Relaxed structures from a DFT study of an adlayer of CHC on Al-terminated Al3Ti(110)

They can include metastable forms and reference structures, such as a clean host or a free molecule. Learned potentials proposed many of the starting structures, and made any amorphous part.

A slab (Al66C20H10Ti18), relaxed in rev-vdW-DF2 with the first 48 atoms held:
114
Lattice="10.842 0 0 -2.7105 12.9145 0 0 0 27.5" pbc="T T F"
Al 1.355 2.152 6
Al 4.066 2.152 6
Al 6.776 2.152 6
Al 9.487 2.152 6
Al -1.355 6.457 6
Al 1.355 6.457 6
Al 4.066 6.457 6
Al 6.776 6.457 6
Al -1.355 10.762 6
Al 1.355 10.762 6
Al 4.066 10.762 6
Al 6.776 10.762 6
Al 0 0 7.355
Ti 2.711 0 7.355
Al 5.421 0 7.355
Ti 8.132 0 7.355
Ti 0 4.305 7.355
Al 2.71 4.305 7.355
Ti 5.421 4.305 7.355
Al 8.132 4.305 7.355
Al 0 8.61 7.355
Ti 2.711 8.61 7.355
Al 5.421 8.61 7.355
Ti 8.131 8.61 7.355
Al 1.355 2.152 8.71
Al 4.066 2.152 8.71
Al 6.776 2.152 8.71
Al 9.487 2.152 8.71
Al -1.355 6.457 8.71
Al 1.355 6.457 8.71
Al 4.066 6.457 8.71
Al 6.776 6.457 8.71
Al -1.355 10.762 8.71
Al 1.355 10.762 8.71
Al 4.066 10.762 8.71
Al 6.776 10.762 8.71
Ti 0 0 10.066
Al 2.711 0 10.066
Ti 5.421 0 10.066
Al 8.132 0 10.066
Al 0 4.305 10.066
Ti 2.71 4.305 10.066
Al 5.421 4.305 10.066
Ti 8.132 4.305 10.066
Ti 0 8.61 10.066
Al 2.711 8.61 10.066
Ti 5.421 8.61 10.066
Al 8.131 8.61 10.066
Al 4.065 2.155 11.384
Al 4.047 10.789 11.357
Al 6.756 2.127 11.488
Al 9.463 2.131 11.462
Al 1.334 2.159 11.474
Al 4.036 6.406 11.467
Al 6.775 6.411 11.454
Al -1.352 6.472 11.457
Al 1.363 6.474 11.496
Al -1.395 10.728 11.468
Al 1.312 10.789 11.488
Al 6.721 10.727 11.551
Al 8.095 4.305 12.582
Al 8.022 12.81 12.597
Al 5.405 0.008 12.699
Al 2.714 4.112 12.711
Al -0.019 8.494 12.653
Al 5.456 8.464 12.678
Ti 5.381 4.268 12.797
Ti 8.075 8.522 12.841
Ti 2.736 8.687 12.769
Ti 5.347 12.911 12.86
Ti -0.163 12.807 13.169
Ti -0.021 4.289 13.291
Al 4.212 10.782 14.008
Al 9.828 1.758 14.201
Al 7.107 6.142 14.181
C 4.337 8.837 14.224
Al -1.223 10.41 14.213
C 4.35 0.437 14.322
C 0.761 0.6 14.279
C 8.923 4.926 14.297
C 1.946 5.101 14.339
Al 3.931 5.967 14.284
Al 1.584 7.067 14.446
Al 1.447 10.592 14.352
Al 1.565 2.36 14.533
Al 4.307 2.37 14.46
Al -1.205 6.751 14.611
C 0.277 9 14.639
Al 7.357 2.356 14.678
C 5.872 3.587 14.698
Al 7.109 11.083 14.745
C 7.987 9.321 14.762
C 8.306 0.649 14.858
C 9.037 3.574 14.88
C 3.503 7.833 14.852
C -1.964 12.182 14.925
C 5.681 5.016 15.014
C 7.945 7.923 14.997
C 1.018 4.377 15.091
C 5.438 12.143 15.113
C 1.163 12.337 15.151
C 0.172 7.837 15.548
H 3.067 8.131 15.834
H 9.373 3.562 15.94
H 7.454 7.596 15.938
H 4.727 11.894 15.933
C 2.843 2.561 16.031
H 5.202 5.251 15.991
H -1.626 12.173 15.984
H 0.736 4.567 16.138
H 0.705 12.577 16.124
H 0.197 7.998 16.634
C 3.787 2.755 16.805
H 4.541 2.932 17.549

A slab (Al66C20H10Ti18), relaxed in rev-vdW-DF2 with the first 48 atoms held:
114
Lattice="10.842 0 0 -2.7105 12.9145 0 0 0 27.5" pbc="T T F"
Al 1.355 2.152 6
Al 4.066 2.152 6
Al 6.776 2.152 6
Al 9.487 2.152 6
Al -1.355 6.457 6
Al 1.355 6.457 6
Al 4.066 6.457 6
Al 6.776 6.457 6
Al -1.355 10.762 6
Al 1.355 10.762 6
Al 4.066 10.762 6
Al 6.776 10.762 6
Al 0 0 7.355
Ti 2.711 0 7.355
Al 5.421 0 7.355
Ti 8.132 0 7.355
Ti 0 4.305 7.355
Al 2.71 4.305 7.355
Ti 5.421 4.305 7.355
Al 8.132 4.305 7.355
Al 0 8.61 7.355
Ti 2.711 8.61 7.355
Al 5.421 8.61 7.355
Ti 8.131 8.61 7.355
Al 1.355 2.152 8.71
Al 4.066 2.152 8.71
Al 6.776 2.152 8.71
Al 9.487 2.152 8.71
Al -1.355 6.457 8.71
Al 1.355 6.457 8.71
Al 4.066 6.457 8.71
Al 6.776 6.457 8.71
Al -1.355 10.762 8.71
Al 1.355 10.762 8.71
Al 4.066 10.762 8.71
Al 6.776 10.762 8.71
Ti 0 0 10.066
Al 2.711 0 10.066
Ti 5.421 0 10.066
Al 8.132 0 10.066
Al 0 4.305 10.066
Ti 2.71 4.305 10.066
Al 5.421 4.305 10.066
Ti 8.132 4.305 10.066
Ti 0 8.61 10.066
Al 2.711 8.61 10.066
Ti 5.421 8.61 10.066
Al 8.131 8.61 10.066
Al 4.072 2.155 11.391
Al -1.345 6.489 11.435
Al -1.368 10.699 11.39
Al 1.337 10.771 11.44
Al 4.051 10.796 11.402
Al 6.8 2.142 11.501
Al 1.33 2.157 11.548
Al 9.486 2.152 11.525
Al 4.047 6.435 11.49
Al 1.352 6.48 11.505
Al 6.763 6.466 11.494
Al 6.742 10.748 11.47
Al 8.12 12.792 12.532
Al 8.101 4.425 12.604
Al -0.025 8.512 12.641
Al 5.505 0.053 12.69
Al 2.741 4.182 12.689
Al 5.437 8.592 12.718
Ti 5.403 4.28 12.789
Ti 2.694 8.695 12.777
Ti 8.094 8.638 12.854
Ti 5.44 12.903 12.865
Ti 2.687 0.013 13.091
Ti -0.031 4.317 13.262
Al 4.152 10.875 14.144
C 4.216 8.921 14.239
Al -1.133 10.429 14.158
Al 1.446 10.739 14.211
Al 4.407 2.127 14.336
C 8.986 4.922 14.334
C 1.892 5.026 14.33
Al 3.988 5.921 14.307
Al 7.159 10.982 14.297
C -1.951 12.254 14.293
C 1.56 12.885 14.308
Al 10.029 1.768 14.399
Al 1.579 6.974 14.401
Al 7.131 6.053 14.489
Al 7.496 2.283 14.621
C 5.955 3.448 14.576
C 0.457 9.079 14.576
Al 1.824 2.245 14.683
Al -1.198 6.791 14.651
C 7.911 7.824 14.734
C 3.518 7.788 14.837
C 8.473 0.601 14.876
C 9.119 3.562 14.919
C 2.685 12.191 14.894
C 5.655 4.822 15.05
C 8.04 9.234 14.966
C 5.697 12.088 15.041
C 0.878 0.551 15.095
C 1.238 4.044 15.127
C 0.234 7.905 15.486
H 3.046 8.017 15.819
H 3.193 12.638 15.764
H 5.163 11.72 15.945
H 9.411 3.578 15.994
H 5.138 4.894 16.031
H 8.347 9.544 15.986
C 3.559 2.293 16.138
H 0.782 4.321 16.094
H 1.066 0.39 16.177
H 0.325 8.047 16.572
C 3.361 2.298 17.351
H 3.153 2.311 18.403

A slab (Al66C24H12Ti18), relaxed in rev-vdW-DF2 with the first 48 atoms held:
120
Lattice="10.842 0 0 -2.7105 12.9145 0 0 0 27.5" pbc="T T F"
Al 1.355 2.152 6
Al 4.066 2.152 6
Al 6.776 2.152 6
Al 9.487 2.152 6
Al -1.355 6.457 6
Al 1.355 6.457 6
Al 4.066 6.457 6
Al 6.776 6.457 6
Al -1.355 10.762 6
Al 1.355 10.762 6
Al 4.066 10.762 6
Al 6.776 10.762 6
Al 0 0 7.355
Ti 2.711 0 7.355
Al 5.421 0 7.355
Ti 8.132 0 7.355
Ti 0 4.305 7.355
Al 2.71 4.305 7.355
Ti 5.421 4.305 7.355
Al 8.132 4.305 7.355
Al 0 8.61 7.355
Ti 2.711 8.61 7.355
Al 5.421 8.61 7.355
Ti 8.131 8.61 7.355
Al 1.355 2.152 8.71
Al 4.066 2.152 8.71
Al 6.776 2.152 8.71
Al 9.487 2.152 8.71
Al -1.355 6.457 8.71
Al 1.355 6.457 8.71
Al 4.066 6.457 8.71
Al 6.776 6.457 8.71
Al -1.355 10.762 8.71
Al 1.355 10.762 8.71
Al 4.066 10.762 8.71
Al 6.776 10.762 8.71
Ti 0 0 10.066
Al 2.711 0 10.066
Ti 5.421 0 10.066
Al 8.132 0 10.066
Al 0 4.305 10.066
Ti 2.71 4.305 10.066
Al 5.421 4.305 10.066
Ti 8.132 4.305 10.066
Ti 0 8.61 10.066
Al 2.711 8.61 10.066
Ti 5.421 8.61 10.066
Al 8.131 8.61 10.066
Al 1.308 2.189 11.433
Al 9.48 2.162 11.432
Al 1.365 6.482 11.448
Al 4.059 6.479 11.426
Al -1.372 10.712 11.419
Al 4.069 10.742 11.399
Al 1.331 10.757 11.422
Al 6.756 2.079 11.52
Al 6.788 6.468 11.452
Al 9.477 6.452 11.458
Al 6.786 10.727 11.515
Al 4.029 2.061 11.739
Al 8.054 4.278 12.641
Ti 5.429 4.377 12.626
Al -0.02 8.41 12.593
Al 5.47 8.549 12.649
Al 10.736 0.025 12.65
Al 2.802 4.414 12.735
Ti 5.431 12.776 12.722
Ti 8.123 8.577 12.825
Ti 2.624 8.672 12.84
Al 2.857 12.741 12.778
Ti -0.098 12.79 12.97
Ti -0.08 4.299 13.088
C 3.829 1.311 13.914
Al -0.987 10.322 14.099
Al 7.714 2.087 14.212
C 9.03 5.019 14.215
Al 7.306 6.204 14.227
C 4.327 8.755 14.19
C 1.017 0.524 14.251
Al -0.329 2.057 14.334
C 1.62 4.726 14.273
Al 4.61 6.447 14.284
Al 1.586 10.806 14.3
Al 4.405 10.78 14.322
C 9.083 0.576 14.368
Al 1.783 6.664 14.422
C 0.679 9.037 14.411
C 1.602 12.911 14.371
Al 4.965 2.745 14.565
C 9.045 3.602 14.639
C 5.652 4.672 14.554
Al -1.029 6.792 14.576
Al 7.387 10.98 14.651
C 8.284 9.29 14.801
C -1.695 12.086 14.787
C 3.425 7.862 14.89
C 1.197 3.556 15.026
C 5.912 12.248 15.004
Al 2.237 1.84 15.143
C 8.203 7.93 15.09
C 0.481 7.875 15.327
H 1.912 12.867 15.421
C 5.949 5.601 15.571
H 9.195 3.469 15.738
C 6.532 1.986 15.812
H 3.012 8.214 15.846
C 3.159 10.867 15.89
H -1.365 12.034 15.852
H 5.353 12.385 15.945
H 0.725 3.816 16.001
H 7.573 7.652 15.958
H 0.449 8.061 16.413
C 5.631 2.094 16.658
H 5.959 5.424 16.655
C 2.246 10.794 16.717
C 2.499 1.199 16.974
H 4.931 2.086 17.48
H 1.486 10.758 17.477
C 2.575 0.836 18.14
H 2.627 0.524 19.165

A slab (Al66C24H12Ti18), relaxed in rev-vdW-DF2 with the first 48 atoms held:
120
Lattice="10.842 0 0 -2.7105 12.9145 0 0 0 27.5" pbc="T T F"
Al 1.355 2.152 6
Al 4.066 2.152 6
Al 6.776 2.152 6
Al 9.487 2.152 6
Al -1.355 6.457 6
Al 1.355 6.457 6
Al 4.066 6.457 6
Al 6.776 6.457 6
Al -1.355 10.762 6
Al 1.355 10.762 6
Al 4.066 10.762 6
Al 6.776 10.762 6
Al 0 0 7.355
Ti 2.711 0 7.355
Al 5.421 0 7.355
Ti 8.132 0 7.355
Ti 0 4.305 7.355
Al 2.71 4.305 7.355
Ti 5.421 4.305 7.355
Al 8.132 4.305 7.355
Al 0 8.61 7.355
Ti 2.711 8.61 7.355
Al 5.421 8.61 7.355
Ti 8.131 8.61 7.355
Al 1.355 2.152 8.71
Al 4.066 2.152 8.71
Al 6.776 2.152 8.71
Al 9.487 2.152 8.71
Al -1.355 6.457 8.71
Al 1.355 6.457 8.71
Al 4.066 6.457 8.71
Al 6.776 6.457 8.71
Al -1.355 10.762 8.71
Al 1.355 10.762 8.71
Al 4.066 10.762 8.71
Al 6.776 10.762 8.71
Ti 0 0 10.066
Al 2.711 0 10.066
Ti 5.421 0 10.066
Al 8.132 0 10.066
Al 0 4.305 10.066
Ti 2.71 4.305 10.066
Al 5.421 4.305 10.066
Ti 8.132 4.305 10.066
Ti 0 8.61 10.066
Al 2.711 8.61 10.066
Ti 5.421 8.61 10.066
Al 8.131 8.61 10.066
Al 4.05 2.133 11.401
Al 6.725 2.073 11.431
Al -1.382 10.75 11.427
Al 4.07 10.76 11.39
Al 1.339 2.192 11.494
Al 9.458 2.167 11.463
Al 4.044 6.427 11.453
Al 6.817 6.407 11.483
Al 9.49 6.431 11.473
Al 1.361 6.464 11.498
Al 6.749 10.747 11.537
Al 1.3 10.769 11.462
Al -0.014 8.473 12.627
Al 8.075 12.874 12.582
Al 2.758 4.135 12.693
Ti 5.392 4.323 12.691
Al 5.47 8.512 12.651
Al 2.75 12.705 12.684
Al 8.005 4.086 12.796
Ti 8.111 8.608 12.835
Ti 2.685 8.719 12.817
Ti 5.41 12.861 12.898
Ti -0.129 12.861 13.017
Ti -0.031 4.324 13.154
Al -1.077 10.441 14.068
C 4.41 0.38 14.228
Al 9.914 1.873 14.166
C 4.313 8.804 14.16
C 0.813 0.632 14.277
Al 4.662 2.308 14.264
C 1.913 5.013 14.322
C 9.038 4.989 14.284
Al 4.06 5.898 14.275
Al 7.199 6.182 14.334
Al 4.218 10.77 14.339
C 6.291 3.546 14.37
Al 7.154 11.047 14.448
Al 1.652 6.974 14.459
C 0.465 9.018 14.534
Al 1.813 2.268 14.649
Al -1.179 6.821 14.686
Al 1.569 10.623 14.666
C 8.382 0.745 14.779
C 3.569 7.744 14.824
C 7.972 7.897 14.761
C -1.932 12.161 14.802
C 5.813 4.896 14.902
C 9.294 3.699 14.979
C 8.093 9.305 14.963
C 0.986 12.432 15.05
C 1.221 4.103 15.124
C 5.597 12.256 15.085
Al 7.634 2.488 15.442
C 0.27 7.862 15.496
H 3.178 8.027 15.828
C 3.331 2.478 15.941
H 5.376 4.863 15.92
H 8.638 9.586 15.894
H -1.65 12.076 15.877
H 9.752 3.804 15.98
H 0.499 12.801 15.967
H 0.802 4.402 16.099
C 3.149 10.666 16.089
H 5.156 11.998 16.062
H 0.309 8.062 16.576
C 4.161 2.723 16.818
C 2.875 10.39 17.257
C 7.408 2.583 17.375
H 4.929 2.881 17.56
H 2.616 10.182 18.278
C 7.351 2.642 18.594
H 7.312 2.69 19.665

A slab (Al66C24H12Ti18), relaxed in rev-vdW-DF2 with the first 48 atoms held:
120
Lattice="10.842 0 0 -2.7105 12.9145 0 0 0 27.5" pbc="T T F"
Al 1.355 2.152 6
Al 4.066 2.152 6
Al 6.776 2.152 6
Al 9.487 2.152 6
Al -1.355 6.457 6
Al 1.355 6.457 6
Al 4.066 6.457 6
Al 6.776 6.457 6
Al -1.355 10.762 6
Al 1.355 10.762 6
Al 4.066 10.762 6
Al 6.776 10.762 6
Al 0 0 7.355
Ti 2.711 0 7.355
Al 5.421 0 7.355
Ti 8.132 0 7.355
Ti 0 4.305 7.355
Al 2.71 4.305 7.355
Ti 5.421 4.305 7.355
Al 8.132 4.305 7.355
Al 0 8.61 7.355
Ti 2.711 8.61 7.355
Al 5.421 8.61 7.355
Ti 8.131 8.61 7.355
Al 1.355 2.152 8.71
Al 4.066 2.152 8.71
Al 6.776 2.152 8.71
Al 9.487 2.152 8.71
Al -1.355 6.457 8.71
Al 1.355 6.457 8.71
Al 4.066 6.457 8.71
Al 6.776 6.457 8.71
Al -1.355 10.762 8.71
Al 1.355 10.762 8.71
Al 4.066 10.762 8.71
Al 6.776 10.762 8.71
Ti 0 0 10.066
Al 2.711 0 10.066
Ti 5.421 0 10.066
Al 8.132 0 10.066
Al 0 4.305 10.066
Ti 2.71 4.305 10.066
Al 5.421 4.305 10.066
Ti 8.132 4.305 10.066
Ti 0 8.61 10.066
Al 2.711 8.61 10.066
Ti 5.421 8.61 10.066
Al 8.131 8.61 10.066
Al 4.021 2.1 11.367
Al 1.273 2.205 11.386
Al 9.456 2.161 11.438
Al -1.338 10.758 11.431
Al 1.388 10.811 11.431
Al 4.067 10.764 11.43
Al 6.77 2.071 11.469
Al 4.028 6.409 11.495
Al 6.739 6.45 11.478
Al 1.353 6.464 11.454
Al 9.447 6.457 11.471
Al 6.797 10.736 11.503
Al -0.019 8.44 12.571
Al 10.832 0.026 12.681
Ti 5.276 4.114 12.72
Al 2.67 4.182 12.737
Al 7.919 4.28 12.667
Al 5.465 8.557 12.675
Ti 5.473 12.769 12.749
Ti 2.662 8.628 12.793
Ti 8.127 8.631 12.851
Al 2.865 12.907 12.871
Ti 2.76 0.032 12.955
Ti -0.189 4.32 13.016
C 3.645 2.246 13.416
C 4.369 1.063 14.091
Al -0.917 10.428 14.104
C 1.164 0.652 14.243
Al 7.641 2.08 14.167
C 8.95 5.054 14.192
Al 7.281 6.319 14.244
C 4.278 8.842 14.199
Al 1.634 10.762 14.2
Al -0.399 2.085 14.336
C 1.529 4.763 14.252
Al 4.566 6.223 14.283
Al 4.405 10.847 14.334
C 9.089 0.603 14.398
Al 1.784 6.693 14.356
C 0.713 9.016 14.368
Al -1.022 6.801 14.53
C 8.946 3.633 14.586
C 5.624 4.468 14.683
Al 2.178 2.271 14.794
C 8.377 9.375 14.816
Al 7.495 11.082 14.759
C -1.571 12.217 14.838
C 3.52 7.798 14.867
H 3.907 0.57 14.989
C 0.895 3.733 15.042
C 5.951 12.25 15.032
C 8.247 8.004 15.076
Al 5.013 2.618 15.171
C 0.496 7.881 15.302
C 6.015 5.514 15.551
H 9.092 3.475 15.681
H 3.081 8.069 15.844
C 3.044 11.167 15.796
H -1.24 12.177 15.904
C 6.781 1.904 16.001
H 0.414 4.059 15.985
H 7.65 7.731 15.972
H 5.372 12.39 15.961
H 0.47 8.084 16.385
C 3.455 2.541 16.492
C 2.025 11.276 16.496
H 6.053 5.458 16.649
C 6.682 1.661 17.204
H 1.215 11.379 17.195
C 3.158 2.572 17.687
H 6.56 1.442 18.248
H 2.851 2.618 18.715

A slab (Al66C32H16Ti18), relaxed in rev-vdW-DF2 with the first 48 atoms held:
132
Lattice="10.842 0 0 -2.7105 12.9145 0 0 0 27.5" pbc="T T F"
Al 1.355 2.152 6
Al 4.066 2.152 6
Al 6.776 2.152 6
Al 9.487 2.152 6
Al -1.355 6.457 6
Al 1.355 6.457 6
Al 4.066 6.457 6
Al 6.776 6.457 6
Al -1.355 10.762 6
Al 1.355 10.762 6
Al 4.066 10.762 6
Al 6.776 10.762 6
Al 0 0 7.355
Ti 2.711 0 7.355
Al 5.421 0 7.355
Ti 8.132 0 7.355
Ti 0 4.305 7.355
Al 2.71 4.305 7.355
Ti 5.421 4.305 7.355
Al 8.132 4.305 7.355
Al 0 8.61 7.355
Ti 2.711 8.61 7.355
Al 5.421 8.61 7.355
Ti 8.131 8.61 7.355
Al 1.355 2.152 8.71
Al 4.066 2.152 8.71
Al 6.776 2.152 8.71
Al 9.487 2.152 8.71
Al -1.355 6.457 8.71
Al 1.355 6.457 8.71
Al 4.066 6.457 8.71
Al 6.776 6.457 8.71
Al -1.355 10.762 8.71
Al 1.355 10.762 8.71
Al 4.066 10.762 8.71
Al 6.776 10.762 8.71
Ti 0 0 10.066
Al 2.711 0 10.066
Ti 5.421 0 10.066
Al 8.132 0 10.066
Al 0 4.305 10.066
Ti 2.71 4.305 10.066
Al 5.421 4.305 10.066
Ti 8.132 4.305 10.066
Ti 0 8.61 10.066
Al 2.711 8.61 10.066
Ti 5.421 8.61 10.066
Al 8.131 8.61 10.066
Al 9.485 2.224 11.33
Al 6.764 2.138 11.441
Al 1.358 2.203 11.418
Al 1.348 6.444 11.387
Al 4.06 6.515 11.418
Al -1.338 10.755 11.437
Al 1.318 10.764 11.38
Al 6.849 10.77 11.417
Al 9.453 6.398 11.53
Al 6.778 6.541 11.465
Al 3.999 10.633 11.487
Al 4.045 2.147 11.585
Ti 5.453 4.442 12.586
Al -0.076 8.382 12.583
Al 10.686 0.333 12.724
Al 8.064 4.256 12.674
Al 5.571 8.783 12.732
Al 2.867 4.492 12.753
Ti 8.183 8.668 12.826
Al 5.53 0.234 12.895
Ti 2.577 8.57 12.912
Ti 5.37 12.523 12.893
Ti -0.154 12.867 12.925
Ti 0.004 4.208 13.107
C 3.998 10.075 13.637
C 4.016 1.118 13.963
Al 7.812 2.075 14.095
C 9.18 5.128 14.069
Al 7.524 6.365 14.143
C 0.918 9.24 14.114
Al -0.759 10.406 14.078
C 9.197 0.638 14.202
C 1.647 4.64 14.242
Al 4.583 6.545 14.229
C 4.275 8.659 14.249
C 1.09 0.512 14.32
Al 2.141 10.805 14.253
Al 5.068 2.733 14.366
C 5.879 4.833 14.445
C 1.479 12.644 14.447
C 9.105 3.678 14.47
C 8.584 9.313 14.775
Al -0.276 2.03 14.935
Al -0.828 6.78 14.915
C 0.938 7.992 14.929
C -1.51 12.1 14.9
C 1.316 3.447 15.002
C 6.168 12.382 15.04
Al 2.418 1.794 15.099
C 8.42 7.959 15.138
Al 7.637 10.97 15.069
Al 1.753 6.239 15.299
Al 4.786 10.941 15.29
H 4.304 8.613 15.351
C 6.234 5.651 15.483
H 1.384 12.557 15.544
H 9.001 3.569 15.573
C 6.648 2.083 15.7
H 7.655 7.812 15.929
H -1.04 12.121 15.913
H 0.926 3.698 16.016
C 3.7 6.328 16.034
H 1.129 8.241 16.007
H 5.924 12.7 16.085
C 3.1 10.888 16.334
C 5.999 9.979 16.541
C 5.77 2.213 16.562
H 6.218 5.458 16.562
C 0.275 5.871 16.651
C 2.778 1.224 16.944
C 10.182 1.825 16.852
C 2.068 10.613 16.941
C 3.256 6.156 17.173
C -0.732 5.663 17.325
H 5.046 2.219 17.36
C 6.544 9.459 17.509
H 1.157 10.425 17.48
H 9.237 5.432 17.907
C 9.821 1.643 18.006
C 2.937 0.903 18.113
H 2.902 5.998 18.174
H 7.048 9 18.338
H 9.528 1.48 19.025
H 3.052 0.624 19.143

A slab (Al66C32H16Ti18), relaxed in rev-vdW-DF2 with the first 48 atoms held:
132
Lattice="10.842 0 0 -2.7105 12.9145 0 0 0 27.5" pbc="T T F"
Al 1.355 2.152 6
Al 4.066 2.152 6
Al 6.776 2.152 6
Al 9.487 2.152 6
Al -1.355 6.457 6
Al 1.355 6.457 6
Al 4.066 6.457 6
Al 6.776 6.457 6
Al -1.355 10.762 6
Al 1.355 10.762 6
Al 4.066 10.762 6
Al 6.776 10.762 6
Al 0 0 7.355
Ti 2.711 0 7.355
Al 5.421 0 7.355
Ti 8.132 0 7.355
Ti 0 4.305 7.355
Al 2.71 4.305 7.355
Ti 5.421 4.305 7.355
Al 8.132 4.305 7.355
Al 0 8.61 7.355
Ti 2.711 8.61 7.355
Al 5.421 8.61 7.355
Ti 8.131 8.61 7.355
Al 1.355 2.152 8.71
Al 4.066 2.152 8.71
Al 6.776 2.152 8.71
Al 9.487 2.152 8.71
Al -1.355 6.457 8.71
Al 1.355 6.457 8.71
Al 4.066 6.457 8.71
Al 6.776 6.457 8.71
Al -1.355 10.762 8.71
Al 1.355 10.762 8.71
Al 4.066 10.762 8.71
Al 6.776 10.762 8.71
Ti 0 0 10.066
Al 2.711 0 10.066
Ti 5.421 0 10.066
Al 8.132 0 10.066
Al 0 4.305 10.066
Ti 2.71 4.305 10.066
Al 5.421 4.305 10.066
Ti 8.132 4.305 10.066
Ti 0 8.61 10.066
Al 2.711 8.61 10.066
Ti 5.421 8.61 10.066
Al 8.131 8.61 10.066
Al 1.448 10.856 11.331
Al 4.081 2.104 11.431
Al 9.482 2.144 11.362
Al 1.363 2.16 11.366
Al -1.337 6.454 11.404
Al -1.354 10.864 11.355
Al 1.369 6.436 11.463
Al 4.048 6.454 11.495
Al 6.801 6.538 11.487
Al 4.089 10.734 11.482
Al 6.818 10.761 11.453
Al 6.778 2.106 11.573
Al 0.015 0.114 12.617
Ti -0.056 4.266 12.716
Al 7.976 4.335 12.695
Ti 8.346 8.708 12.704
Al 0.093 9.185 12.746
Ti 5.486 12.773 12.73
Al 2.773 4.212 12.796
Ti 5.395 4.378 12.75
Al 5.715 8.719 12.765
Ti 2.854 8.514 12.939
Ti 0.045 12.797 12.939
Al 2.876 12.912 12.858
C 1.365 5.085 13.928
C 9.326 5.123 13.877
C 4.204 0.845 14.08
Al 8.003 6.585 14.132
C 9.424 0.621 14.172
C 1.258 0.659 14.206
Al 8.028 2.077 14.189
Al -0.071 2.177 14.199
C 4.441 9.177 14.206
C 6.49 4.933 14.26
C 1.435 9.342 14.284
C -1.349 9.396 14.267
Al 5.319 2.409 14.441
C 1.338 3.674 14.391
C 9.268 3.693 14.365
Al 2.92 10.731 14.395
C 4.1 3.993 14.538
Al 2.702 6.396 14.474
C 1.571 12.355 14.538
Al -0.097 6.384 14.688
C -1.519 8.029 14.687
Al 8.201 10.886 14.709
Al 2.688 2.107 14.777
C 1.396 7.995 14.754
C 6.59 12.273 14.885
C 4.197 7.958 14.974
Al 0.084 10.724 15.015
C -1.275 12.368 14.962
Al 5.509 10.584 15.101
Al 5.178 6.274 15.267
H 1.222 3.712 15.509
H 9.411 3.703 15.474
C 3.748 4.938 15.548
C 6.929 5.53 15.465
H 1.642 12.313 15.65
C 6.889 2.055 15.817
H 9.039 7.928 15.762
H 1.464 7.941 15.871
H 3.68 8.166 15.946
H 6.357 12.447 15.966
H -0.96 12.577 16.01
H 7.543 5.036 16.231
C 3.697 11.033 16.227
C 6.928 9.835 16.268
H 3.409 4.58 16.534
C -0.063 5.749 16.549
C 5.972 2.064 16.648
C 2.629 1.875 16.724
C 0.25 10.444 16.949
C 7.838 9.615 17.066
C 4.299 11.155 17.293
H 5.186 2.041 17.388
C -0.003 5.235 17.658
H 8.677 9.429 17.716
C 2.569 1.672 17.929
C 0.43 10.165 18.126
H 4.805 11.26 18.235
H 0.056 4.798 18.636
H 2.503 1.48 18.982
H 0.602 9.926 19.157
